Relaxed structures: amorphous Nb50W34Mo16

A learned potential made each cell by melting and quenching, and DFT then relaxed it at 0 K.

A cell of the glass, with its volume free (16 Mo, 50 Nb and 34 W atoms), relaxed in r2SCAN:
100
Lattice="12.0369 0 0 0 12.0369 0 0 0 12.0369" pbc="T T T"
W 2.859 4.295 0.021
Mo 1.796 11.295 0.023
W 2.156 1.867 0.09
W 8.33 6.469 0.083
Nb 4.114 9.693 0.229
Nb 6.344 4.72 0.389
W 6.153 11.621 0.411
W 4.867 2.531 0.794
W 7.591 1.72 0.971
Nb 12.023 3.56 0.974
Nb 11.387 10.487 1.345
Nb 6.312 7.992 1.383
W 8.999 3.837 1.564
Nb 9.232 8.59 1.735
Nb 3.674 0.296 1.758
Nb 10.185 1.122 1.83
Nb 10.487 5.945 1.903
Nb 1.68 5.814 2.06
Mo 8.021 11.084 2.096
Nb 0.16 8.112 2.155
Nb 3.447 7.93 2.378
Nb 0.774 0.736 2.498
Nb 4.726 5.259 2.462
Mo 2.07 10.119 2.517
Nb 2.395 3.122 2.757
W 7.596 6.203 2.936
Mo 5.995 0.926 3.085
Mo 6.709 3.413 3.104
Nb 5.254 10.276 3.058
Nb 11.164 3.179 3.574
W 7.7 8.846 3.828
W 8.773 1.604 3.855
W 10.003 10.858 3.851
W 2.604 0.418 4.242
Nb 0.177 5.559 4.244
Nb 10.221 7.645 4.266
Nb 5.308 7.367 4.397
Nb 8.861 4.527 4.491
Nb 3.143 5.291 4.606
Nb 1.641 7.74 4.637
Nb 4.42 2.687 4.656
Nb 0.457 10.293 4.822
W 7.503 11.409 4.764
W 11.653 0.827 5.129
Nb 3.366 9.708 5.085
W 1.328 2.996 5.257
W 6.053 4.937 5.347
Nb 4.941 12.006 5.58
Nb 7.048 2.135 5.825
W 8.142 7.027 5.903
Mo 6.176 9.261 5.885
W 9.149 9.606 6.216
W 9.988 2.654 6.335
Nb 10.654 5.256 6.509
W 9.515 0.18 6.561
Nb 11.263 7.973 6.799
Nb 2.315 0.403 6.869
Nb 1.302 5.86 6.866
Nb 3.721 6.805 6.907
Nb 3.287 3.642 7.14
Mo 8.137 4.593 7.249
W 1.823 8.989 7.186
Mo 7.153 11.468 7.433
Nb 4.408 10.005 7.599
Nb 11.958 10.972 7.607
Nb 0.565 2.913 7.79
Nb 6.173 6.637 7.811
Mo 5.732 3.661 7.853
Nb 5.026 0.985 8.211
W 7.488 9.049 8.268
W 7.965 2.057 8.47
W 10.1 3.745 8.899
Nb 9.14 6.962 8.982
Mo 10.496 0.842 9.076
Mo 11.576 5.844 9.135
W 9.742 9.983 9.095
W 0.311 8.271 9.296
Nb 2.109 5.348 9.413
W 1.455 0.802 9.489
Nb 3.434 7.801 9.498
Nb 2.459 10.393 9.458
W 3.307 2.77 9.742
W 7.559 4.665 9.893
W 4.79 5.044 9.867
Nb 5.515 9.854 9.925
W 7.379 11.931 9.997
W 0.393 3.301 10.422
W 6.184 2.389 10.517
Mo 6.274 7.196 10.511
W 11.867 10.607 10.469
Nb 4.173 0.323 10.82
Mo 9.151 2.28 11.032
Mo 10.111 4.91 11.249
Nb 7.89 9.186 11.165
Nb 10.615 8.029 11.41
Nb 11.603 0.973 11.652
Mo 0.677 6.1 11.675
Nb 9.363 11.275 11.683
Mo 1.521 8.596 11.864
Nb 3.878 6.679 11.955

A cell of the glass, with its volume free (16 Mo, 50 Nb and 34 W atoms), relaxed in r2SCAN:
100
Lattice="12.032 0 0 0 12.032 0 0 0 12.032" pbc="T T T"
W 11.043 1.256 0.218
Nb 3.113 8.953 0.374
W 1.975 6.329 0.518
W 8.213 2.349 0.61
Nb 0.835 3.805 0.721
Nb 3.815 4.215 0.714
Nb 5.658 9.368 0.896
W 5.243 2.021 1.017
Mo 11.041 10.566 1.233
Nb 6.557 4.572 1.271
W 8.277 9.933 1.297
Mo 6.635 12.014 1.268
W 10.071 7.845 1.575
Nb 3.596 11.882 1.608
W 8.965 5.257 1.788
Mo 5.171 6.645 2.034
W 0.603 0.89 2.322
W 10.363 2.802 2.265
W 11.511 5.37 2.424
Nb 1.623 10.178 2.375
Nb 9.473 0.196 2.549
Mo 0.503 7.849 2.528
Nb 2.824 2.389 2.757
W 7.667 7.9 2.896
Nb 2.272 5.168 2.981
Nb 3.167 7.679 3.038
Mo 4.54 10.104 3.167
Nb 7.572 2.413 3.315
Nb 4.913 3.998 3.431
Nb 9.911 9.503 3.678
Nb 5.158 1.112 3.921
W 0.38 3.202 3.873
Nb 7.182 10.674 3.993
Nb 7.192 5.625 4.12
Mo 2.648 0.125 4.308
W 10.114 6.665 4.261
Nb 0.105 11.061 4.365
W 9.509 4.088 4.455
Nb 5.575 8.278 4.758
Nb 10.529 1.292 4.872
Nb 0.991 6.342 4.973
W 2.51 9.147 4.975
Nb 2.767 3.514 5.434
Nb 3.841 6.212 5.603
W 8.402 8.107 5.65
W 11.574 8.733 5.718
Nb 6.403 3.491 5.786
Nb 4.77 10.883 5.794
Mo 6.982 0.44 6.024
Mo 1.067 1.253 6.02
Nb 9.387 10.983 5.977
Nb 11.569 4.001 6.235
W 8.797 5.535 6.686
W 6.255 6.411 6.655
Mo 3.93 1.399 6.841
Nb 8.779 2.486 6.751
Mo 2.34 10.868 6.802
W 11.111 6.599 7.182
Mo 1.644 8.189 7.246
Nb 6.801 9.682 7.266
W 4.224 8.598 7.469
Nb 11.831 10.775 7.45
Nb 4.443 3.914 7.737
Nb 1.919 5.648 7.68
Nb 11.07 1.381 7.879
Nb 1.591 3.018 8.102
Nb 9.462 8.988 8.09
Nb 6.456 1.769 8.231
Mo 7.275 4.43 8.496
W 4.779 11.377 8.566
Nb 8.607 11.76 8.638
Nb 10.337 3.936 8.699
W 4.78 6.191 8.828
Nb 1.895 0.41 8.961
Nb 7.25 7.419 9.095
Nb 11.887 8.286 9.171
Mo 9.723 6.339 9.492
W 2.237 9.936 9.558
W 3.92 1.998 9.766
Nb 0.322 5.305 9.891
Mo 9.188 1.977 10.09
Nb 2.452 7.323 10.052
W 4.891 8.871 10.054
Nb 11.304 11.361 10.137
W 2.941 4.473 10.239
W 0.263 2.327 10.262
W 5.799 3.582 10.528
Nb 7.061 10.27 10.508
W 6.461 0.917 10.747
Nb 9.694 9.05 10.91
Nb 8.104 4.983 11.017
W 4.202 11.529 11.059
Nb 5.019 6.448 11.405
Mo 8.932 11.84 11.648
W 10.463 3.997 11.731
Mo 11.277 6.537 11.817
W 0.436 8.91 11.841
W 1.35 11.369 11.832
Nb 2.379 1.722 11.973
Nb 7.604 7.474 12.026

A cell of the glass, with its volume free (16 Mo, 50 Nb and 34 W atoms), relaxed in r2SCAN:
100
Lattice="12.0403 0 0 0 12.0403 0 0 0 12.0403" pbc="T T T"
W 4.891 3.006 0.006
Mo 9.612 2.686 0.055
Mo 0.199 3.823 0.311
W 11.087 7.816 0.271
W 8.937 9.512 0.278
Nb 11.514 10.439 0.269
Mo 7.677 4.233 0.615
W 7.091 1.616 0.789
W 2.193 2.323 0.83
Nb 6.616 11.074 0.908
Mo 6.212 8.575 1.021
Nb 1.805 11.472 1.009
W 1.019 6.18 1.21
Nb 5.667 5.762 1.257
Nb 4.361 0.504 1.595
W 3.927 9.631 1.62
W 9.309 12.024 1.575
W 11.516 1.547 1.944
Mo 3.513 7.137 1.85
Mo 8.581 7.065 1.878
Mo 3.06 4.459 2.178
W 1.193 8.797 2.371
Mo 10.08 4.538 2.559
Nb 5.346 2.983 2.732
W 10.473 9.397 2.691
W 11.31 6.855 2.91
W 8.618 2.473 2.982
W 0.526 4.087 2.951
Mo 2.063 1.488 3.242
Nb 7.884 9.716 3.161
W 7.438 4.956 3.294
W 6.932 0.584 3.398
W 6.107 7.542 3.53
Mo 0.029 11.412 3.492
W 5.382 10.495 3.719
W 2.703 10.982 3.697
W 4.724 5.439 4.067
W 9.562 11.901 4.059
W 3.634 8.413 4.227
Nb 1.94 6.385 4.341
Mo 8.944 7.029 4.334
Nb 11.285 2.195 4.444
Nb 4.378 1.033 4.932
Nb 2.044 3.451 4.953
Nb 0.703 9.28 4.969
W 6.632 3.039 5.156
Nb 9.307 4.302 5.343
Nb 11.646 5.611 5.345
W 9.64 9.35 5.304
Nb 1.392 0.438 5.733
W 7.326 11.251 5.799
Nb 6.756 5.845 5.87
Nb 6.672 8.703 5.892
Nb 8.741 1.556 5.982
Nb 3.844 10.279 6.198
Nb 4.282 4.025 6.337
Nb 4.286 7.044 6.588
Nb 10.625 11.581 6.639
Nb 11.508 2.86 7.028
Nb 1.734 7.598 6.989
Nb 8.86 6.761 7.144
Nb 11.131 8.513 7.334
Nb 2.556 2.179 7.437
Nb 1.716 4.882 7.423
Nb 5.839 1.548 7.45
Nb 1.124 10.384 7.612
W 8.544 3.488 7.743
W 8.545 9.525 7.79
Mo 6.164 4.658 8.039
Nb 11.118 5.82 8.148
W 5.816 10.45 8.209
Nb 3.492 11.925 8.424
Nb 7.955 0.062 8.45
W 0.552 0.828 8.739
Nb 6.513 7.404 8.821
Nb 3.487 8.966 8.902
Mo 10.046 1.428 8.978
Nb 3.542 6.115 9.146
Nb 4.275 3.173 9.299
Mo 10.432 10.674 9.434
Mo 0.466 8.509 9.594
Nb 11.036 3.658 9.707
W 8.542 5.157 9.74
Nb 9.711 7.939 9.87
Nb 7.359 2.679 10.055
Nb 1.681 3.258 10.057
Nb 0.608 6.029 10.314
Nb 7.198 9.78 10.306
Mo 1.426 10.858 10.273
Nb 5.757 0.609 10.441
W 5.85 5.133 10.62
W 2.933 1.025 10.758
Nb 8.793 0.131 11.107
W 4.791 7.657 11.099
Nb 4.207 10.542 11.109
Nb 11.804 1.091 11.383
Nb 7.693 7.02 11.467
Nb 3.095 5.227 11.683
Nb 2.089 8.479 11.735
W 10.207 5.44 11.964

A cell of the glass, with its volume free (16 Mo, 50 Nb and 34 W atoms), relaxed in r2SCAN:
100
Lattice="12.0355 0 0 0 12.0355 0 0 0 12.0355" pbc="T T T"
W 4.735 5.222 0.022
Nb 1.478 6.231 0.083
Nb 2.411 3.414 0.216
W 7.482 4.472 0.211
W 8.409 11.2 0.168
W 5.702 11.934 0.311
Nb 3.189 0.674 0.428
W 7.514 1.817 0.482
W 9.886 3.173 0.618
Nb 11.079 10.528 0.756
Nb 1.828 9.182 1.003
Nb 6.602 9.297 0.993
Nb 0.176 1.604 1.059
W 7.791 6.944 1.092
Nb 11.014 7.456 1.447
W 5.049 3.055 1.451
Mo 4.158 7.546 1.564
Nb 0.19 4.632 1.697
Nb 9.608 0.71 2.087
W 9.394 5.136 2.197
W 4.36 10.551 2.234
Mo 3.209 4.953 2.331
Nb 1.707 11.542 2.475
Nb 9.16 9.505 2.578
Nb 6.318 5.493 2.658
Nb 2.255 2.418 2.869
Nb 7.772 2.759 2.881
Mo 1.592 6.934 2.864
Nb 7.185 11.498 2.861
Nb 4.967 1.061 3.17
W 0.159 9.064 3.189
Nb 10.995 3.069 3.417
Nb 6.009 8.355 3.482
W 8.651 7.095 3.778
Nb 11.244 11.703 3.759
Mo 3.125 9.179 3.944
Nb 5.211 3.6 4.223
W 11.132 6.069 4.207
Nb 4.03 6.363 4.394
Mo 2.964 0.112 4.627
Mo 1.283 4.666 4.656
W 8.396 4.526 4.815
W 5.477 10.735 4.904
Nb 8.64 11.299 5.192
W 1.043 10.573 5.264
W 0.519 1.787 5.435
Nb 9.646 1.765 5.351
Nb 10.74 8.823 5.429
W 7.034 1.624 5.507
Mo 2.971 2.877 5.505
Mo 1.767 7.784 5.469
W 7.633 8.892 5.509
W 6.562 6.311 5.685
W 10.889 4.049 6.065
W 4.932 8.321 6.271
Nb 4.601 0.909 6.379
Nb 9.214 6.535 6.649
W 11.114 11.693 6.628
W 5.773 3.984 6.787
Nb 3.022 5.335 6.827
Nb 0.128 6.384 6.836
W 3.336 10.289 6.84
W 8.4 3.664 7.348
Mo 9.388 9.814 7.411
Nb 1.751 0.461 7.487
Nb 6.501 10.889 7.493
W 1.092 3.62 7.631
Mo 0.443 9.404 7.671
Nb 8.844 0.687 7.969
W 11.116 2.077 8.092
Nb 2.533 7.76 8.086
Mo 6.259 1.748 8.214
Nb 3.688 2.74 8.312
W 7.372 8.261 8.288
Nb 5.282 6.293 8.35
Nb 10.587 4.855 8.663
Nb 10.432 7.777 8.866
Nb 4.699 9.083 8.998
W 11.572 11.403 9.206
Mo 0.759 6.21 9.412
Nb 4.345 12.004 9.407
Nb 8.216 6.028 9.592
Nb 6.215 4.133 9.728
Nb 2.165 10.298 9.7
Nb 2.991 4.776 9.842
Mo 9.148 10.54 9.777
Mo 1.777 1.678 9.988
Nb 8.835 3.096 10.008
W 7.275 0.72 10.223
W 6.641 10.107 10.369
Nb 0.04 3.669 10.711
Nb 3.238 7.525 10.777
Nb 0.036 8.601 10.848
Nb 10.334 1.024 10.959
W 4.752 2.354 10.951
Nb 6.1 7.374 10.966
W 10.419 5.798 11.41
Nb 9.078 8.453 11.385
Mo 0.918 11.623 11.492
Mo 4.226 9.854 11.623

A cell of the glass, with its volume free (16 Mo, 50 Nb and 34 W atoms), relaxed in r2SCAN:
100
Lattice="12.0357 0 0 0 12.0357 0 0 0 12.0357" pbc="T T T"
Nb 10.894 5.81 0.094
Mo 8.059 7.034 0.425
Mo 0.71 0.88 0.474
W 7.013 9.433 0.459
Mo 10.417 11.891 0.731
Nb 10.188 2.749 0.828
Nb 2.825 8.348 0.887
W 6.16 5.286 1.098
Nb 7.558 0.193 1.154
Nb 0.24 9.804 1.2
Mo 1.754 3.783 1.449
Nb 4.79 10.062 1.53
W 7.397 2.862 1.781
W 4.905 0.737 1.854
W 1.011 6.681 2.125
W 10.632 7.515 2.075
Nb 4.458 3.364 2.178
Nb 9.217 9.743 2.243
Nb 8.874 5.375 2.398
Nb 3.815 6.082 2.372
W 2.437 1.313 2.511
Mo 11.596 4.548 2.546
W 6.443 7.588 2.687
Nb 2.441 10.679 2.769
Nb 11.777 1.882 2.965
Mo 9.05 0.552 3.206
Nb 6.778 10.495 3.294
Mo 11.779 11.331 3.418
Mo 9.3 3.148 3.768
W 6.561 4.612 3.826
W 6.551 1.556 3.942
W 1.768 3.925 4.082
Nb 4.287 8.622 4.053
Nb 11.738 8.828 4.139
Mo 8.468 7.526 4.256
Mo 4.423 11.522 4.382
Nb 2.018 7.165 4.507
W 4.011 2.235 4.618
Nb 11.328 6.01 4.71
W 1.335 0.964 4.944
W 3.833 5.123 5.044
Nb 9.429 10.241 5.029
Nb 10.415 0.813 5.466
Nb 2.075 10.004 5.491
W 5.866 6.499 5.567
Nb 11.578 3.336 5.673
Nb 8.658 4.91 5.666
Nb 6.517 9.016 5.729
Nb 7.339 11.621 5.849
W 8.131 2.199 5.983
Nb 10.047 7.754 6.294
Nb 5.887 3.633 6.369
W 5.315 0.965 6.66
W 3.518 7.719 6.721
Mo 2.507 2.948 6.845
Nb 11.758 10.48 6.774
Nb 1.621 5.39 6.893
W 4.385 10.308 6.905
W 2.797 0.419 7.023
Nb 0.711 7.853 7.278
W 0.194 0.967 7.558
Nb 7.653 6.594 7.645
Nb 10.518 5.468 7.659
Mo 8.5 9.359 7.667
W 9.839 2.542 7.932
W 4.575 5.359 7.969
Nb 9.504 11.841 7.987
W 5.515 8.043 8.367
W 0.27 3.429 8.49
Nb 6.47 10.762 8.533
Nb 7.05 1.337 8.623
Nb 1.965 10.238 8.635
Nb 7.652 4.02 8.768
Nb 4.63 2.776 8.929
Nb 10.652 8.751 9.103
W 4.187 0.126 9.275
Nb 2.947 7.057 9.404
Mo 2.494 4.232 9.488
W 0.233 5.973 9.568
Nb 1.773 1.263 9.691
W 9.202 6.406 9.978
Nb 7.503 8.503 10.077
W 11.066 1.4 10.241
Mo 10.26 3.976 10.157
Mo 6.208 5.778 10.178
Nb 4.322 9.503 10.325
W 11.898 11.028 10.367
Nb 8.85 11.085 10.491
Nb 0.885 8.562 10.806
Nb 8.485 1.769 10.851
Nb 5.844 11.758 11.227
W 0.69 3.51 11.262
Nb 5.938 2.653 11.464
Nb 3.985 4.637 11.536
W 8.227 4.443 11.694
Nb 10.027 8.894 11.716
Nb 2.642 11.188 11.721
Mo 3.27 1.872 11.791
W 1.829 6.044 11.758
W 5.154 7.408 11.866

A cell of the glass, with its volume free (16 Mo, 50 Nb and 34 W atoms), relaxed in r2SCAN:
100
Lattice="12.024 0 0 0 12.024 0 0 0 12.024" pbc="T T T"
Mo 1.63 6.77 0.236
Mo 7.352 2.793 0.308
W 0.591 3.874 0.29
W 2.92 9.283 0.348
Nb 7.147 11.452 0.411
W 9.22 7.144 0.617
Nb 0.413 1.221 1.142
Nb 5.419 4.428 1.164
W 11.359 8.815 1.185
Nb 2.987 2.436 1.429
W 5.509 9.317 1.376
Nb 4.165 11.676 1.711
Nb 11.391 5.599 1.777
Mo 10.055 2.81 1.897
Nb 8.372 5 1.911
Nb 6.869 7.058 1.912
W 3.973 7.154 1.867
Nb 10.071 11.552 1.914
Mo 1.151 10.703 1.953
Mo 8.414 9.35 2.148
Nb 2.356 5.174 2.243
Nb 7.728 1.027 2.5
Nb 1.03 7.953 2.87
W 0.531 3.079 3.021
Mo 3.425 9.703 3.229
Nb 5.145 1.879 3.33
W 10.085 7.094 3.378
Mo 6.553 10.857 3.398
Nb 7.448 3.393 3.666
Nb 5.222 5.417 3.743
W 11.812 0.401 3.838
W 10.944 9.783 3.766
Nb 2.359 0.669 3.927
W 3.109 3.499 4.116
W 10.154 4.351 4.104
Nb 5.67 8.49 4.104
Nb 3.042 7.217 4.533
Nb 0.628 5.531 4.566
W 8.928 11.328 4.624
Nb 9.753 1.805 4.699
W 8.422 8.546 4.726
Mo 7.732 5.929 4.884
Nb 1.447 10.105 5.045
W 4.57 11.453 4.991
W 6.76 1.148 5.421
Nb 0.885 2.73 5.646
Nb 11.613 7.976 5.704
W 5.677 4.033 5.854
Mo 3.215 5.034 6.156
W 9.993 5.766 6.208
Nb 3.861 1.915 6.294
Nb 5.636 7.113 6.29
Nb 6.881 10.106 6.335
W 8.393 3.529 6.432
W 3.996 9.382 6.452
Nb 11.725 0.163 6.611
Nb 9.961 10.167 6.759
Mo 2.605 11.731 7.005
W 2.39 7.372 7.051
Mo 0.596 5.116 7.177
Nb 8.419 0.619 7.307
Nb 8.61 7.879 7.353
Nb 10.719 2.797 7.492
Mo 1.192 9.548 7.786
Nb 6.117 2.485 7.902
W 5.424 11.528 7.864
W 7.321 5.399 8.04
W 1.38 2.188 8.192
Nb 11.576 7.303 8.337
Mo 3.182 3.887 8.425
Nb 4.786 5.808 8.64
Mo 9.897 5.078 8.822
Nb 5.944 8.391 8.847
W 10.766 9.702 9.134
W 7.83 10.28 9.14
W 0.999 11.871 9.224
W 9.929 0.146 9.334
Nb 3.881 0.973 9.254
Mo 3.316 9.911 9.261
Nb 8.432 2.964 9.442
Nb 2.284 7.039 9.632
Nb 0.628 4.635 9.732
Nb 8.858 7.364 9.883
Nb 6.857 0.785 10.04
Mo 11.329 2.374 10.218
Nb 5.421 3.516 10.294
Nb 0.857 9.304 10.732
W 2.153 2.275 10.805
W 5.126 10.654 10.838
Nb 11.403 6.876 11.037
W 7.136 5.664 11.119
Nb 4.82 7.332 11.329
Nb 3.325 4.787 11.405
Nb 9.799 4.487 11.481
W 7.159 8.649 11.469
Nb 9.522 9.847 11.538
Nb 11.627 11.532 11.481
W 2.561 11.781 11.508
Nb 9.375 1.303 11.797
W 4.996 1.464 12.003
